Relaxed surfaces of In2TiO5 (Cmcm)

Miller indices refer to the conventional cell with roughly a = 3.9 Å, b = 10.4 Å, c = 10.6 Å. A slab's termination, or an adsorbate's site, needn't be the most stable one. Unless it was free, the lattice is the bulk crystal's, which may come from another functional.

A (110) slab (12 In, 30 O and 6 Ti atoms), relaxed in r2SCAN:
48
Lattice="5.6513 0 0 0 10.3145 0 0 0 24.2045" pbc="T T F"
O 1.68 1.011 7.383
O 1.68 4.147 7.383
O 2.04 7.736 7.669
In 3.019 5.804 7.985
In 3.019 9.667 7.985
Ti 2.585 2.579 8.088
O 4.001 1.267 8.266
O 4.001 3.89 8.266
O 4.992 6.427 8.403
O 4.992 9.045 8.403
In 0.214 0.702 8.897
In 0.214 4.456 8.897
Ti 0.55 7.736 8.967
O 1.543 2.579 9.616
O 1.666 5.992 9.559
O 1.666 9.48 9.559
O 0.018 0.952 11.001
O 0.018 4.205 11.001
O 0.299 7.736 11.027
Ti 1.229 2.579 11.638
In 1.54 5.841 11.616
In 1.54 9.631 11.616
O 2.423 1.257 12.084
O 2.423 3.9 12.084
O 3.489 6.414 12.12
O 3.489 9.057 12.12
In 4.372 0.684 12.588
In 4.372 4.473 12.588
Ti 4.683 7.736 12.566
O 5.613 2.579 13.178
O 0.243 6.109 13.204
O 0.243 9.363 13.204
O 4.246 0.835 14.645
O 4.246 4.322 14.645
O 4.369 7.736 14.589
Ti 5.362 2.579 15.237
In 0.047 5.859 15.308
In 0.047 9.613 15.308
O 0.92 1.27 15.802
O 0.92 3.887 15.802
O 1.91 6.425 15.939
O 1.91 9.047 15.939
Ti 3.327 7.736 16.117
In 2.893 0.647 16.22
In 2.893 4.51 16.22
O 3.871 2.579 16.536
O 4.232 6.168 16.821
O 4.232 9.304 16.821

A (011) slab (12 In, 30 O and 6 Ti atoms), relaxed in r2SCAN:
48
Lattice="3.9029 0 0 0 14.7954 0 0 0 25.4666" pbc="T T F"
O 0 0.416 7.556
O 1.951 13.468 7.583
O 1.951 2.58 7.688
In 0 12.97 7.834
Ti 1.951 0.812 7.89
O 0 10.921 8.394
O 1.951 6.517 8.603
In 1.951 4.333 8.708
O 0 4.669 9.29
In 0 6.965 9.311
O 1.951 0.615 9.695
O 0 12.952 10.049
Ti 0 10.701 10.12
O 0 8.837 10.252
In 1.951 13.39 10.524
O 1.951 11.169 10.656
O 1.951 4.047 10.994
In 1.951 1.763 11.441
Ti 0 4.495 11.399
O 0 6.337 11.391
O 0 2.377 11.709
O 1.951 14.527 12.24
In 0 8.236 12.395
O 0 10.513 12.423
O 1.951 8.499 13.044
In 1.951 10.776 13.072
O 0 4.485 13.227
O 1.951 1.84 13.757
In 0 2.453 14.025
O 1.951 12.675 14.076
Ti 1.951 14.517 14.067
O 0 0.17 14.473
O 0 7.843 14.81
In 0 5.622 14.942
O 1.951 10.175 15.215
Ti 1.951 8.311 15.347
O 1.951 6.06 15.418
O 0 3.602 15.772
In 1.951 12.047 16.156
O 1.951 14.343 16.176
In 0 14.679 16.759
O 0 12.495 16.863
O 1.951 8.091 17.072
Ti 0 3.404 17.577
In 1.951 6.042 17.632
O 0 1.636 17.779
O 1.951 3.8 17.911
O 0 5.544 17.884

A (100) slab (24 In, 60 O and 12 Ti atoms), relaxed in r2SCAN:
96
Lattice="10.3145 0 0 0 10.6074 0 0 0 24.4573" pbc="T T F"
O 1.265 0.451 7.171
O 3.892 0.451 7.171
O 6.422 10.156 7.171
O 9.049 10.156 7.171
O 1.009 2.955 7.326
O 4.148 2.955 7.326
O 6.166 7.652 7.326
O 9.305 7.652 7.326
In 5.812 1.516 7.362
In 9.659 1.516 7.362
O 7.736 2.58 7.437
O 2.579 8.027 7.437
In 0.655 9.091 7.362
In 4.502 9.091 7.362
Ti 2.579 1.82 7.606
Ti 7.736 8.787 7.606
Ti 7.736 3.412 9.213
In 0.682 3.819 9.234
In 4.476 3.819 9.234
O 6.43 4.762 9.186
O 9.042 4.762 9.186
O 1.272 5.845 9.186
O 3.885 5.845 9.186
In 5.839 6.788 9.234
In 9.633 6.788 9.234
Ti 2.579 7.196 9.213
O 6.013 2.158 9.337
O 9.459 2.158 9.337
O 0.855 8.449 9.337
O 4.302 8.449 9.337
O 2.579 2.21 9.397
O 7.736 8.397 9.397
O 7.736 2.865 11.215
O 0.95 3.17 11.217
O 4.207 3.17 11.217
O 6.107 7.438 11.217
O 9.365 7.438 11.217
O 2.579 7.742 11.215
O 1.255 0.517 11.349
O 3.903 0.517 11.349
In 5.845 1.503 11.284
In 9.627 1.503 11.284
In 0.688 9.104 11.284
In 4.469 9.104 11.284
O 6.412 10.091 11.349
O 9.06 10.091 11.349
Ti 2.579 1.787 11.363
Ti 7.736 8.82 11.363
Ti 7.736 3.517 13.094
O 6.412 4.787 13.109
O 9.06 4.787 13.109
O 1.255 5.82 13.109
O 3.903 5.82 13.109
Ti 2.579 7.091 13.094
O 6.107 2.134 13.241
O 9.365 2.134 13.241
O 2.579 2.438 13.243
In 0.688 3.8 13.173
In 4.469 3.8 13.173
In 5.845 6.807 13.173
In 9.627 6.807 13.173
O 7.736 8.169 13.243
O 0.95 8.473 13.241
O 4.207 8.473 13.241
O 0.855 3.146 15.121
O 4.302 3.146 15.121
O 7.736 3.093 15.061
O 2.579 7.514 15.061
O 6.013 7.462 15.121
O 9.459 7.462 15.121
In 5.839 1.485 15.223
In 9.633 1.485 15.223
Ti 2.579 1.892 15.245
Ti 7.736 8.715 15.245
In 0.682 9.123 15.223
In 4.476 9.123 15.223
O 1.272 0.542 15.272
O 3.885 0.542 15.272
O 6.43 10.066 15.272
O 9.042 10.066 15.272
Ti 7.736 3.483 16.851
Ti 2.579 7.124 16.851
O 2.579 2.723 17.02
O 7.736 7.884 17.02
O 6.166 2.348 17.132
O 9.305 2.348 17.132
In 0.655 3.788 17.096
In 4.502 3.788 17.096
In 5.812 6.82 17.096
In 9.659 6.82 17.096
O 1.009 8.259 17.132
O 4.148 8.259 17.132
O 6.422 4.853 17.286
O 9.049 4.853 17.286
O 1.265 5.755 17.286
O 3.892 5.755 17.286

A (010) slab (8 In, 20 O and 4 Ti atoms), relaxed in r2SCAN:
32
Lattice="3.9029 0 0 0 10.3145 0 0 0 24.2462" pbc="T T F"
O 0 1.208 7.402
O 0 3.949 7.402
In 0 5.715 8.433
In 0 9.757 8.433
Ti 0 2.579 8.507
O 1.951 6.241 8.705
O 1.951 9.23 8.705
O 1.951 2.579 9.324
O 0 7.736 9.647
O 0 0.848 10.101
O 0 4.31 10.101
Ti 1.951 7.736 10.157
In 1.951 0.836 10.75
In 1.951 4.321 10.75
O 1.951 6.387 11.441
O 1.951 9.085 11.441
O 1.951 1.23 12.805
O 1.951 3.927 12.805
In 1.951 5.994 13.496
In 1.951 9.478 13.496
Ti 1.951 2.579 14.089
O 0 6.005 14.145
O 0 9.467 14.145
O 0 2.579 14.599
O 1.951 7.736 14.923
O 1.951 1.084 15.541
O 1.951 4.073 15.541
Ti 0 7.736 15.739
In 0 0.557 15.813
In 0 4.6 15.813
O 0 6.365 16.844
O 0 9.107 16.844
